Relaxed point defects in CdAl2Se4 (I-4)

Each is one defect in a periodic cell, named by the atoms that it adds and removes. Nearby atoms may have rearranged, and its site needn't be the most stable one. Unless it was free, the lattice is the bulk crystal's, which may come from another functional.

One Se vacancy (Al16Cd8Se31, charge +2), relaxed in r2SCAN:
55
Lattice="-11.6387 0 0 0 -11.6387 0 -5.8193 -5.8193 10.774" pbc="T T T"
Cd -5.85 -11.643 0.04
Cd -5.816 -5.8 0.012
Al -8.724 -2.865 0.017
Se -1.568 -10.094 1.434
Se -7.449 -10.076 1.499
Se -4.257 -7.401 1.456
Se -10.015 -7.338 1.459
Se -7.388 -4.236 1.461
Se -1.574 -4.239 1.462
Se -10.073 -1.514 1.498
Se -4.226 -1.547 1.461
Al -11.975 -8.292 2.23
Al -5.83 -8.743 2.67
Al -11.624 -2.913 2.671
Al -5.805 -2.893 2.659
Se -12.993 -12.956 3.907
Se -7.163 -12.971 3.874
Se -4.488 -10.323 3.88
Se -7.136 -7.102 3.866
Se -10.279 -4.49 3.864
Se -4.456 -4.472 3.865
Se -13.028 -7.156 3.962
Cd -8.627 -2.997 5.296
Al -5.795 -11.689 5.35
Cd -2.956 -8.813 5.385
Al -11.603 -5.792 5.353
Al -5.768 -5.787 5.36
Cd -2.954 -2.963 5.396
Al -11.966 -12.138 5.816
Cd -8.275 -8.403 5.782
Se -10.315 -7.186 6.844
Se -4.447 -7.161 6.821
Se -12.946 -4.474 6.837
Se -10.17 -13.111 6.884
Se -4.461 -12.986 6.861
Se -7.116 -10.399 6.888
Se -12.948 -10.318 6.901
Se -7.143 -4.503 6.863
Al -14.593 -11.618 8.136
Al -14.519 -5.823 8.061
Al -8.762 -5.799 8.089
Al -8.729 -11.646 8.15
Se -15.89 -15.875 9.241
Se -10.135 -15.897 9.286
Se -13.213 -13.183 9.306
Se -7.373 -13.22 9.343
Se -10.089 -10.059 9.28
Se -15.903 -9.987 9.286
Se -13.193 -7.384 9.299
Se -7.405 -7.382 9.273
Al -14.543 -14.582 10.727
Al -8.793 -14.57 10.733
Cd -5.806 -11.546 10.727
Cd -17.409 -5.841 10.692
Al -8.741 -8.722 10.754

One Se vacancy (Al16Cd8Se31, charge -2), loosely relaxed in r2SCAN:
55
Lattice="-11.6387 0 0 0 -11.6387 0 -5.8193 -5.8193 10.774" pbc="T T T"
Cd -5.799 -5.803 0.022
Al -8.764 -8.745 0.082
Cd -11.575 -5.966 0.135
Se -1.759 -10.179 1.361
Se -1.506 -4.213 1.435
Se -10.051 -1.517 1.423
Se -7.376 -10.099 1.509
Se -4.288 -7.414 1.482
Se -7.364 -4.211 1.478
Se -4.243 -1.574 1.465
Se -10.229 -7.703 1.642
Al -5.805 -2.888 2.731
Al -11.618 -2.839 2.696
Al -5.852 -8.716 2.774
Al -11.845 -9.186 2.991
Se -12.79 -12.831 3.889
Se -13.012 -7.181 3.883
Se -10.302 -4.459 3.887
Se -4.483 -4.46 3.948
Se -7.124 -12.968 3.977
Se -4.457 -10.279 3.954
Se -7.227 -7.279 4.052
Al -11.278 -10.913 5.002
Cd -14.388 -14.437 5.236
Cd -9.091 -9.334 5.306
Al -11.648 -5.854 5.338
Cd -8.816 -14.5 5.437
Al -5.767 -11.627 5.449
Cd -14.545 -8.684 5.449
Al -5.876 -5.836 5.373
Se -10.311 -12.744 6.67
Se -4.342 -12.99 6.819
Se -12.906 -10.209 6.83
Se -10.262 -7.139 6.767
Se -13.003 -4.477 6.78
Se -7.18 -4.442 6.843
Se -4.511 -7.128 6.889
Se -7.021 -10.298 6.96
Al -14.433 -11.609 8.03
Al -8.681 -11.644 8.025
Al -14.55 -5.783 8.049
Al -8.797 -5.782 8.014
Se -10.171 -15.827 9.194
Se -15.873 -15.872 9.305
Se -7.407 -13.211 9.333
Se -10.038 -10.088 9.304
Se -13.202 -7.347 9.29
Se -7.444 -7.342 9.263
Se -13.221 -13.205 9.382
Se -15.829 -10.16 9.38
Cd -5.865 -17.426 10.739
Al -8.808 -14.565 10.718
Cd -11.609 -17.427 10.765
Al -14.523 -8.705 10.76
Al -8.714 -8.724 10.752

One Se vacancy (Al16Cd8Se31, charge +1, atomic moments summing to 0.4 μB), relaxed in r2SCAN:
55
Lattice="-11.6387 0 0 0 -11.6387 0 -5.8193 -5.8193 10.774" pbc="T T T"
Al -8.712 -2.882 -0.001
Cd -5.847 -0.018 0.028
Se -1.573 -10.088 1.419
Se -4.251 -7.4 1.449
Se -7.43 -10.075 1.497
Se -10.013 -7.349 1.475
Se -1.562 -4.252 1.453
Se -7.367 -4.23 1.459
Se -4.227 -1.555 1.451
Se -10.046 -1.533 1.477
Al -11.989 -8.287 2.228
Al -5.817 -8.739 2.674
Al -11.637 -2.889 2.667
Al -5.794 -2.891 2.676
Se -12.94 -12.878 3.777
Se -7.165 -12.97 3.871
Se -4.486 -10.314 3.892
Se -7.116 -7.088 3.866
Se -10.281 -4.479 3.857
Se -4.418 -4.413 3.916
Se -13.033 -7.158 3.967
Al -11.599 -5.792 5.342
Cd -8.665 -2.958 5.32
Cd -14.498 -14.447 5.375
Al -5.81 -11.68 5.354
Cd -14.566 -8.835 5.422
Al -5.746 -5.761 5.358
Cd -8.268 -8.395 5.777
Al -12.322 -12.492 6.073
Se -10.304 -7.181 6.838
Se -4.459 -7.164 6.817
Se -12.961 -4.505 6.815
Se -7.151 -4.5 6.85
Se -10.154 -13.07 6.864
Se -4.52 -12.982 6.875
Se -7.104 -10.371 6.894
Se -12.938 -10.306 6.892
Al -14.52 -5.836 8.049
Al -8.733 -11.654 8.115
Al -14.569 -11.612 8.073
Al -8.762 -5.791 8.087
Se -15.879 -15.886 9.248
Se -10.14 -15.896 9.285
Se -13.223 -13.178 9.321
Se -7.363 -13.208 9.341
Se -10.077 -10.063 9.278
Se -15.89 -10.015 9.29
Se -13.186 -7.396 9.282
Se -7.407 -7.371 9.283
Al -14.54 -14.581 10.736
Al -8.786 -14.562 10.715
Cd -17.43 -11.558 10.735
Cd -17.395 -5.849 10.71
Cd -11.634 -11.621 10.773
Al -8.733 -8.736 10.756

One Al vacancy (Al15Cd8Se32, charge -3), relaxed in r2SCAN:
55
Lattice="-11.6387 0 0 0 -11.6387 0 -5.8193 -5.8193 10.774" pbc="T T T"
Al -8.742 -8.701 0.011
Al -2.905 -2.942 0.01
Cd -5.812 -0.001 0.002
Cd -11.636 -11.644 0.118
Se -4.268 -7.384 1.427
Se -7.363 -4.254 1.417
Se -1.578 -4.306 1.448
Se -7.367 -10.051 1.458
Se -1.549 -10.007 1.48
Se -10.061 -7.339 1.455
Se -10.08 -1.634 1.486
Se -4.263 -1.588 1.466
Al -5.806 -8.719 2.704
Al -5.838 -2.914 2.704
Al -11.548 -8.725 2.767
Al -11.732 -2.914 2.759
Se -12.9 -12.953 3.884
Se -7.174 -13.006 3.928
Se -10.383 -10.317 3.908
Se -4.476 -10.264 3.938
Se -12.987 -7.153 3.936
Se -7.153 -7.17 3.93
Se -10.298 -4.482 3.939
Se -4.49 -4.453 3.94
Cd -14.446 -14.412 5.268
Cd -8.821 -8.854 5.271
Al -5.825 -11.64 5.377
Al -11.643 -5.818 5.393
Al -5.82 -5.819 5.381
Cd -8.871 -14.451 5.524
Cd -14.398 -8.834 5.522
Se -4.484 -12.984 6.834
Se -10.35 -12.869 6.844
Se -7.156 -10.293 6.839
Se -10.265 -7.161 6.843
Se -4.458 -7.152 6.826
Se -13.008 -4.471 6.846
Se -7.175 -4.486 6.833
Se -12.934 -10.411 6.865
Al -8.749 -11.718 7.998
Al -14.545 -11.553 8.007
Al -14.562 -5.804 8.068
Al -8.722 -5.824 8.071
Se -15.9 -15.912 9.349
Se -10.056 -15.894 9.305
Se -13.269 -13.194 9.292
Se -7.356 -13.205 9.303
Se -15.938 -10.055 9.298
Se -10.021 -10.073 9.281
Se -13.231 -7.368 9.311
Se -7.391 -7.359 9.354
Cd -11.634 -11.642 10.669
Al -8.698 -14.536 10.757
Cd -5.816 -11.641 10.761
Al -14.582 -8.741 10.754

One Al vacancy (Al15Cd8Se32, charge -2, atomic moments summing to 0.6 μB), relaxed in r2SCAN:
55
Lattice="-11.6387 0 0 0 -11.6387 0 -5.8193 -5.8193 10.774" pbc="T T T"
Al -2.906 -2.939 0.004
Cd -5.817 -0.005 0.002
Cd -11.639 -11.643 0.089
Se -4.265 -7.389 1.437
Se -7.373 -4.256 1.431
Se -7.391 -10.063 1.463
Se -1.55 -10.024 1.487
Se -10.065 -7.365 1.462
Se -1.555 -4.272 1.456
Se -10.078 -1.608 1.493
Se -4.257 -1.586 1.466
Al -5.815 -8.724 2.694
Al -5.836 -2.914 2.7
Al -11.582 -8.719 2.771
Al -11.697 -2.902 2.779
Se -12.928 -12.962 3.936
Se -7.171 -13.004 3.925
Se -4.481 -10.277 3.919
Se -7.158 -7.165 3.916
Se -12.994 -7.139 3.934
Se -10.287 -4.483 3.945
Se -4.494 -4.472 3.925
Se -10.401 -10.301 3.987
Cd -14.483 -14.477 5.288
Cd -8.779 -8.811 5.299
Al -5.824 -11.641 5.373
Al -11.638 -5.817 5.398
Al -5.826 -5.821 5.381
Cd -8.823 -14.484 5.52
Cd -14.473 -8.785 5.477
Se -4.485 -12.997 6.829
Se -10.323 -12.837 6.767
Se -12.952 -10.38 6.798
Se -7.134 -10.28 6.844
Se -4.475 -7.154 6.842
Se -10.273 -7.165 6.851
Se -12.999 -4.476 6.856
Se -7.162 -4.487 6.851
Al -8.735 -11.692 7.992
Al -14.542 -11.592 7.992
Al -14.559 -5.808 8.071
Al -8.725 -5.826 8.075
Se -15.897 -15.906 9.334
Se -10.061 -15.89 9.302
Se -13.243 -13.193 9.282
Se -7.373 -13.201 9.304
Se -15.902 -10.069 9.292
Se -10.031 -10.079 9.279
Se -13.226 -7.386 9.303
Se -7.391 -7.367 9.344
Cd -11.63 -11.638 10.701
Al -14.555 -14.522 10.771
Al -8.704 -14.543 10.764
Cd -17.45 -11.643 10.764
Al -14.577 -8.736 10.767

One interstitial Se atom (Al16Cd8Se33, charge -2), relaxed in r2SCAN:
57
Lattice="-11.6387 0 0 0 -11.6387 0 -5.8193 -5.8193 10.774" pbc="T T T"
Cd -5.841 -5.973 0.171
Al -8.443 -8.457 0.386
Se -10.536 -7.487 1.301
Se -7.278 -3.88 1.281
Se -1.64 -10.297 1.416
Se -1.556 -4.239 1.393
Se -10.113 -1.496 1.361
Se -7.293 -10.301 1.505
Se -4.057 -7.509 1.504
Se -4.101 -1.526 1.467
Se -7.492 -6.984 2.08
Al -11.607 -2.903 2.592
Al -11.885 -8.794 2.657
Al -5.907 -8.674 2.676
Al -5.777 -2.754 2.662
Se -10.261 -4.503 3.78
Se -12.968 -13.019 3.859
Se -4.39 -10.41 3.906
Se -10.389 -10.277 3.856
Se -4.548 -4.453 3.87
Se -7.134 -12.929 3.961
Se -13.098 -7.19 3.98
Se -6.44 -7.9 4.986
Al -11.677 -11.652 5.34
Cd -8.849 -8.768 5.348
Al -11.648 -5.798 5.279
Cd -8.745 -2.913 5.293
Cd -2.948 -2.903 5.346
Al -5.772 -11.608 5.431
Cd -3.088 -8.726 5.491
Al -5.743 -5.739 5.516
Se -12.824 -4.313 6.743
Se -10.353 -13.037 6.776
Se -12.982 -10.297 6.812
Se -10.311 -7.117 6.778
Se -4.452 -12.99 6.89
Se -7.28 -10.436 6.907
Se -7.182 -4.4 6.86
Se -4.234 -6.85 7.025
Al -8.726 -5.815 8.021
Al -8.821 -11.757 8.1
Al -14.476 -11.667 8.093
Al -14.31 -5.54 8.174
Se -10.074 -15.913 9.244
Se -7.429 -13.312 9.239
Se -13.13 -13.241 9.216
Se -7.378 -7.381 9.224
Se -13.08 -7.318 9.179
Se -15.822 -10.044 9.252
Se -10.107 -10.16 9.353
Se -15.624 -15.709 9.474
Cd -5.727 -17.328 10.571
Cd -5.929 -11.579 10.566
Al -14.525 -8.534 10.637
Al -8.729 -8.737 10.698
Al -8.699 -14.658 10.766
Cd -11.547 -5.879 10.771

One interstitial Se atom (Al16Cd8Se33, charge -1, atomic moments summing to 0.6 μB), relaxed in r2SCAN:
57
Lattice="-11.6387 0 0 0 -11.6387 0 -5.8193 -5.8193 10.774" pbc="T T T"
Cd -5.713 -5.883 0.083
Al -8.488 -8.529 0.392
Se -7.268 -3.923 1.241
Se -1.629 -10.276 1.42
Se -10.452 -7.481 1.405
Se -4.007 -7.478 1.436
Se -1.554 -4.245 1.413
Se -10.092 -1.515 1.399
Se -7.28 -10.318 1.495
Se -4.128 -1.521 1.452
Se -7.358 -6.954 2.09
Al -5.788 -8.736 2.559
Al -11.607 -2.913 2.618
Al -5.781 -2.781 2.646
Al -11.869 -8.808 2.691
Se -10.259 -4.503 3.82
Se -12.978 -13.023 3.866
Se -7.131 -12.942 3.944
Se -10.391 -10.317 3.876
Se -4.39 -10.322 3.917
Se -4.554 -4.482 3.85
Se -13.085 -7.184 3.983
Se -6.763 -7.714 4.716
Al -11.66 -5.788 5.308
Cd -8.748 -2.904 5.318
Cd -2.957 -2.92 5.319
Al -11.687 -11.678 5.361
Al -5.764 -11.607 5.389
Cd -8.984 -8.894 5.549
Cd -3.02 -8.715 5.518
Al -5.778 -5.718 5.501
Se -10.325 -13.014 6.815
Se -10.344 -7.09 6.843
Se -12.902 -4.346 6.769
Se -4.439 -12.979 6.856
Se -7.199 -10.383 6.892
Se -12.975 -10.321 6.85
Se -7.174 -4.384 6.875
Se -4.361 -6.942 6.986
Al -8.713 -5.802 8.041
Al -14.502 -11.664 8.116
Al -8.745 -11.73 8.085
Al -14.42 -5.598 8.143
Se -10.065 -15.891 9.242
Se -7.352 -13.293 9.213
Se -7.358 -7.365 9.24
Se -13.147 -7.334 9.157
Se -13.149 -13.203 9.326
Se -15.864 -10.051 9.261
Se -10.041 -10.104 9.29
Se -15.674 -15.72 9.46
Cd -17.358 -17.354 10.623
Cd -5.891 -11.61 10.638
Al -14.554 -8.56 10.637
Al -8.641 -14.648 10.717
Al -8.695 -8.716 10.715
Cd -11.558 -5.899 10.7

One interstitial Cd atom (Al16Cd9Se32, charge +2), relaxed in r2SCAN:
57
Lattice="-11.6387 0 0 0 -11.6387 0 -5.8193 -5.8193 10.774" pbc="T T T"
Cd -5.818 -11.63 -0.001
Se -4.396 -7.468 1.298
Se -1.423 -4.172 1.291
Se -7.403 -10.095 1.472
Se -1.582 -10.075 1.467
Se -10.044 -7.382 1.491
Se -7.41 -4.262 1.483
Se -4.233 -1.569 1.472
Se -10.054 -1.549 1.476
Al -11.583 -8.795 2.634
Al -5.878 -2.844 2.631
Al -5.883 -8.776 2.747
Cd -2.911 -5.815 2.71
Al -11.582 -2.86 2.747
Se -12.993 -12.954 3.888
Se -7.199 -12.958 3.9
Se -10.266 -10.315 3.911
Se -4.473 -10.318 3.894
Se -7.168 -7.138 3.907
Se -10.299 -4.496 3.912
Se -12.895 -7.318 4.09
Se -4.568 -4.319 4.095
Al -11.625 -11.641 5.376
Al -5.839 -11.642 5.374
Cd -8.731 -8.733 5.397
Cd -8.719 -2.913 5.393
Cd -14.444 -14.422 5.523
Cd -3.007 -8.862 5.524
Al -5.878 -5.871 5.462
Al -11.584 -5.773 5.462
Se -10.301 -12.997 6.845
Se -4.51 -12.967 6.877
Se -12.948 -10.321 6.883
Se -7.15 -10.287 6.851
Se -10.29 -7.178 6.877
Se -4.475 -7.163 6.882
Se -12.975 -4.479 6.888
Se -7.163 -4.465 6.883
Al -8.731 -11.637 8.038
Al -14.554 -11.639 8.078
Al -14.549 -5.818 8.119
Al -8.732 -5.818 8.081
Se -15.908 -15.881 9.302
Se -10.089 -15.89 9.276
Se -13.228 -13.235 9.274
Se -7.385 -13.201 9.274
Se -10.082 -10.067 9.262
Se -15.879 -10.035 9.267
Se -13.195 -7.391 9.312
Se -7.377 -7.383 9.283
Cd -11.758 -11.549 10.647
Al -8.677 -14.603 10.691
Cd -17.33 -11.733 10.65
Al -8.788 -8.678 10.689
Al -14.55 -14.564 10.772
Al -14.553 -8.717 10.771
Cd -17.451 -5.83 10.77

One interstitial Al atom (Al17Cd8Se32, charge +3), relaxed in r2SCAN:
57
Lattice="-11.6387 0 0 0 -11.6387 0 -5.8193 -5.8193 10.774" pbc="T T T"
Al -2.857 -8.745 0.005
Al -2.874 -2.933 0.005
Se -7.372 -10.08 1.45
Se -10.048 -7.357 1.37
Se -7.319 -4.325 1.356
Se -1.475 -10.06 1.462
Se -4.182 -7.369 1.489
Se -1.543 -4.307 1.486
Se -9.986 -1.592 1.456
Se -4.251 -1.625 1.47
Al -5.754 -8.771 2.585
Al -11.613 -2.899 2.581
Al -8.686 -5.833 2.68
Al -11.626 -8.761 2.777
Al -5.753 -2.921 2.772
Se -12.913 -13.041 3.886
Se -7.156 -12.978 3.856
Se -10.223 -10.333 3.871
Se -4.457 -10.268 3.892
Se -12.935 -7.137 3.904
Se -4.44 -4.536 3.909
Se -7.166 -7.201 3.989
Se -10.203 -4.469 3.995
Al -11.597 -11.668 5.347
Al -5.778 -11.652 5.337
Cd -14.513 -8.738 5.383
Cd -14.486 -2.944 5.378
Cd -8.552 -14.437 5.534
Cd -8.804 -8.884 5.534
Al -11.626 -5.929 5.473
Al -5.745 -5.752 5.473
Se -4.442 -13.011 6.792
Se -12.921 -10.304 6.806
Se -10.278 -12.998 6.858
Se -7.085 -10.329 6.859
Se -10.243 -7.197 6.916
Se -4.449 -7.186 6.859
Se -12.91 -4.491 6.861
Se -7.113 -4.482 6.924
Al -14.51 -11.653 7.981
Al -8.682 -11.66 8.062
Al -14.502 -5.835 8.072
Al -8.684 -5.837 8.15
Se -13.151 -13.215 9.213
Se -15.873 -10.087 9.204
Se -15.854 -15.881 9.274
Se -10.041 -15.895 9.327
Se -7.346 -13.25 9.27
Se -10.018 -10.06 9.259
Se -13.157 -7.424 9.285
Se -7.33 -7.414 9.334
Cd -11.456 -11.784 10.597
Cd -5.899 -11.54 10.611
Al -14.413 -14.596 10.659
Al -14.602 -8.719 10.656
Cd -11.595 -5.855 10.767
Cd -17.397 -5.824 10.764

One interstitial Al atom (Al17Cd8Se32, charge +2, atomic moments summing to 0.5 μB), relaxed in r2SCAN:
57
Lattice="-11.6387 0 0 0 -11.6387 0 -5.8193 -5.8193 10.774" pbc="T T T"
Al -2.844 -2.901 0.001
Cd -11.596 -0.013 0.007
Se -7.362 -10.109 1.445
Se -10.215 -7.586 1.373
Se -7.113 -4.111 1.361
Se -1.625 -10.193 1.471
Se -4.197 -7.399 1.472
Se -1.52 -4.288 1.475
Se -9.99 -1.596 1.467
Se -4.096 -1.474 1.472
Al -8.738 -5.775 2.401
Al -5.79 -8.755 2.605
Al -11.588 -2.921 2.628
Al -11.737 -8.893 2.756
Al -5.618 -2.783 2.752
Se -12.903 -13.048 3.92
Se -7.112 -12.95 3.889
Se -10.254 -10.369 3.896
Se -4.48 -10.251 3.92
Se -12.951 -7.182 3.9
Se -7.197 -7.151 3.919
Se -4.409 -4.493 3.898
Se -10.214 -4.48 4.014
Al -11.595 -11.683 5.39
Al -5.776 -11.631 5.385
Cd -14.511 -8.747 5.401
Al -11.629 -5.933 5.444
Al -5.756 -5.757 5.404
Cd -14.485 -2.938 5.405
Cd -8.568 -14.447 5.498
Cd -8.775 -8.851 5.461
Se -4.436 -13.002 6.831
Se -12.925 -10.316 6.841
Se -4.47 -7.184 6.824
Se -10.26 -12.998 6.886
Se -7.1 -10.304 6.874
Se -10.241 -7.208 6.887
Se -12.925 -4.513 6.856
Se -7.105 -4.484 6.883
Al -14.505 -11.658 8.036
Al -8.681 -11.645 8.09
Al -14.527 -5.846 8.05
Al -8.675 -5.842 8.104
Se -15.874 -15.913 9.264
Se -10.045 -15.899 9.267
Se -13.174 -13.221 9.287
Se -7.353 -13.244 9.294
Se -15.844 -10.09 9.27
Se -10.013 -10.049 9.288
Se -13.166 -7.404 9.267
Se -7.312 -7.412 9.291
Al -14.475 -14.633 10.693
Cd -11.492 -11.728 10.662
Cd -5.84 -11.601 10.683
Al -14.534 -8.716 10.703
Cd -11.575 -5.858 10.742
Al -8.698 -14.597 10.762

Se in place of one Al atom (Al15Cd8Se33, charge +3), loosely relaxed in r2SCAN:
56
Lattice="-11.6387 0 0 0 -11.6387 0 -5.8193 -5.8193 10.774" pbc="T T T"
Cd -5.829 -11.622 0.03
Al -2.928 -8.726 0.003
Cd -11.623 -5.81 0.002
Al -8.707 -2.902 0.011
Cd -5.815 -5.822 0.092
Se -1.584 -10.126 1.419
Se -10.06 -1.527 1.447
Se -7.435 -10.089 1.514
Se -10.067 -7.414 1.484
Se -4.247 -7.414 1.498
Se -1.579 -4.256 1.458
Se -7.364 -4.212 1.495
Se -4.167 -1.538 1.529
Al -11.717 -8.722 2.606
Al -11.627 -2.9 2.596
Al -5.833 -8.731 2.724
Al -5.79 -2.898 2.739
Se -13.172 -12.919 3.747
Se -10.248 -10.342 3.847
Se -7.149 -12.954 3.923
Se -4.488 -10.308 3.935
Se -12.99 -7.187 3.9
Se -7.178 -7.13 3.893
Se -4.458 -4.505 3.904
Se -10.329 -4.409 3.906
Cd -2.986 -8.68 5.347
Al -11.646 -5.812 5.342
Cd -8.649 -2.95 5.345
Se -11.667 -11.673 5.388
Al -5.821 -11.632 5.418
Cd -8.667 -8.657 5.433
Al -5.817 -5.824 5.38
Cd -2.962 -2.982 5.436
Se -10.317 -7.155 6.824
Se -12.957 -4.48 6.838
Se -4.445 -12.969 6.864
Se -7.206 -10.314 6.872
Se -12.931 -10.206 6.937
Se -4.497 -7.175 6.882
Se -7.133 -4.467 6.873
Se -10.313 -13.133 7
Al -14.527 -5.829 8.05
Al -8.74 -5.812 8.029
Al -14.559 -11.689 8.163
Al -8.729 -11.603 8.171
Se -15.867 -15.889 9.26
Se -10.098 -15.858 9.263
Se -13.171 -13.209 9.346
Se -7.387 -13.222 9.303
Se -10.123 -10.057 9.327
Se -15.869 -10.05 9.291
Se -13.168 -7.42 9.273
Se -7.408 -7.374 9.271
Al -8.723 -8.729 10.749
Cd -5.797 -5.82 10.699
Al -14.558 -14.566 10.759

Se in place of one Al atom (Al15Cd8Se33, charge +1), relaxed in r2SCAN:
56
Lattice="-11.6387 0 0 0 -11.6387 0 -5.8193 -5.8193 10.774" pbc="T T T"
Cd -5.83 -11.637 0.001
Al -2.912 -8.74 0.012
Cd -5.817 -5.826 0.033
Se -7.402 -10.073 1.48
Se -1.542 -10.072 1.469
Se -4.245 -7.399 1.482
Se -10.041 -7.341 1.45
Se -7.4 -4.253 1.469
Se -1.589 -4.261 1.464
Se -10.067 -1.569 1.463
Se -4.257 -1.567 1.473
Al -11.61 -8.697 2.64
Al -11.621 -2.947 2.642
Al -5.821 -8.728 2.703
Al -5.833 -2.909 2.691
Se -10.122 -10.271 3.747
Se -13.103 -13.037 3.782
Se -7.172 -12.971 3.912
Se -4.478 -10.3 3.927
Se -12.957 -7.189 3.92
Se -7.163 -7.141 3.899
Se -10.3 -4.466 3.926
Se -4.489 -4.484 3.901
Se -11.655 -11.624 5.384
Al -5.825 -11.642 5.389
Cd -8.7 -8.686 5.394
Cd -2.946 -8.701 5.38
Al -11.638 -5.823 5.383
Al -5.826 -5.815 5.379
Cd -2.946 -2.967 5.413
Cd -8.685 -2.935 5.374
Se -4.464 -12.975 6.851
Se -7.182 -10.31 6.851
Se -10.297 -7.165 6.853
Se -4.491 -7.152 6.859
Se -12.97 -4.479 6.858
Se -7.15 -4.481 6.871
Se -10.293 -13.096 6.976
Se -13.02 -10.168 7.028
Al -14.594 -11.645 8.142
Al -8.714 -11.627 8.126
Al -14.553 -5.813 8.075
Al -8.732 -5.819 8.08
Se -15.889 -15.881 9.297
Se -10.077 -15.877 9.297
Se -13.202 -13.199 9.308
Se -7.391 -13.228 9.305
Se -10.087 -10.073 9.308
Se -15.934 -10.045 9.297
Se -13.21 -7.39 9.294
Se -7.394 -7.387 9.301
Al -14.549 -14.545 10.765
Cd -5.834 -11.638 10.768
Al -14.553 -8.734 10.767
Al -8.74 -8.72 10.764
Cd -5.815 -5.824 10.758

Se in place of one Al atom (Al15Cd8Se33, charge +2, atomic moments summing to 0.7 μB), relaxed in r2SCAN:
56
Lattice="-11.6387 0 0 0 -11.6387 0 -5.8193 -5.8193 10.774" pbc="T T T"
Cd -5.833 -11.638 0.016
Al -2.928 -8.742 0.009
Al -8.723 -2.912 0.005
Cd -5.814 -5.826 0.063
Se -1.556 -10.097 1.447
Se -7.429 -10.08 1.501
Se -10.052 -7.371 1.458
Se -4.244 -7.404 1.492
Se -1.59 -4.254 1.467
Se -7.388 -4.243 1.481
Se -4.221 -1.55 1.5
Se -10.061 -1.547 1.457
Al -11.653 -8.707 2.617
Al -11.613 -2.934 2.618
Al -5.828 -8.727 2.711
Al -5.818 -2.905 2.704
Se -13.106 -12.985 3.784
Se -10.152 -10.307 3.775
Se -7.162 -12.963 3.916
Se -4.485 -10.303 3.926
Se -12.965 -7.198 3.917
Se -7.168 -7.131 3.894
Se -4.479 -4.491 3.902
Se -10.312 -4.448 3.92
Se -11.647 -11.63 5.388
Al -5.823 -11.639 5.4
Cd -8.681 -8.663 5.413
Cd -2.971 -8.689 5.364
Al -11.638 -5.825 5.371
Al -5.825 -5.814 5.384
Cd -8.66 -2.955 5.351
Cd -2.954 -2.981 5.427
Se -10.307 -7.167 6.848
Se -4.452 -12.973 6.853
Se -7.189 -10.306 6.856
Se -4.497 -7.162 6.869
Se -12.964 -4.485 6.852
Se -7.145 -4.473 6.881
Se -10.312 -13.081 6.955
Se -12.976 -10.177 6.998
Al -8.718 -11.598 8.148
Al -14.546 -5.823 8.067
Al -8.738 -5.818 8.069
Al -14.58 -11.668 8.156
Se -15.882 -15.886 9.283
Se -10.098 -15.87 9.282
Se -13.181 -13.204 9.32
Se -7.405 -13.226 9.298
Se -10.106 -10.062 9.321
Se -15.905 -10.047 9.295
Se -13.195 -7.414 9.281
Se -7.398 -7.387 9.287
Cd -5.81 -5.827 10.728
Al -14.552 -14.553 10.756
Cd -5.832 -11.637 10.767
Al -8.735 -8.715 10.76

Cd in place of one Se atom (Al16Cd9Se31, charge +2), relaxed in r2SCAN:
56
Lattice="-11.6387 0 0 0 -11.6387 0 -5.8193 -5.8193 10.774" pbc="T T T"
Al -2.942 -8.744 0.008
Al -2.941 -2.928 0.035
Cd -5.819 -0.043 0.03
Cd -5.833 -5.807 0.054
Se -7.467 -10.079 1.498
Se -1.567 -10.13 1.471
Se -10.028 -7.369 1.451
Se -4.273 -7.413 1.494
Se -1.572 -4.274 1.485
Se -7.422 -4.226 1.495
Se -4.254 -1.556 1.52
Se -10.122 -1.515 1.454
Al -11.716 -8.621 2.502
Al -5.839 -8.726 2.728
Al -11.665 -2.918 2.7
Al -5.857 -2.884 2.698
Cd -9.566 -10.933 3.366
Se -12.978 -12.941 3.886
Se -4.514 -10.313 3.921
Se -12.952 -7.229 3.926
Se -7.187 -7.12 3.888
Se -10.291 -4.476 3.889
Se -4.518 -4.436 3.938
Se -7.22 -12.963 3.985
Cd -14.551 -14.539 5.396
Al -11.619 -11.719 5.399
Al -5.811 -11.64 5.428
Cd -2.936 -8.771 5.397
Al -11.627 -5.816 5.355
Al -5.824 -5.807 5.403
Cd -8.733 -2.995 5.444
Cd -8.568 -8.592 5.548
Se -12.891 -10.266 6.81
Se -4.477 -7.174 6.841
Se -12.963 -4.479 6.823
Se -10.283 -13.01 6.866
Se -4.446 -12.959 6.879
Se -7.179 -10.325 6.894
Se -10.349 -7.202 6.852
Se -7.174 -4.516 6.91
Al -14.541 -5.816 8.04
Al -8.757 -11.651 8.145
Al -14.484 -11.614 8.064
Al -8.778 -5.849 8.102
Se -15.898 -15.876 9.247
Se -10.115 -15.907 9.322
Se -13.168 -13.201 9.301
Se -7.396 -13.222 9.333
Se -10.105 -10.072 9.33
Se -15.844 -10.037 9.288
Se -13.198 -7.365 9.294
Se -7.434 -7.431 9.299
Cd -5.861 -5.812 10.647
Al -14.565 -14.537 10.702
Cd -5.817 -11.585 10.729
Al -14.514 -8.695 10.768
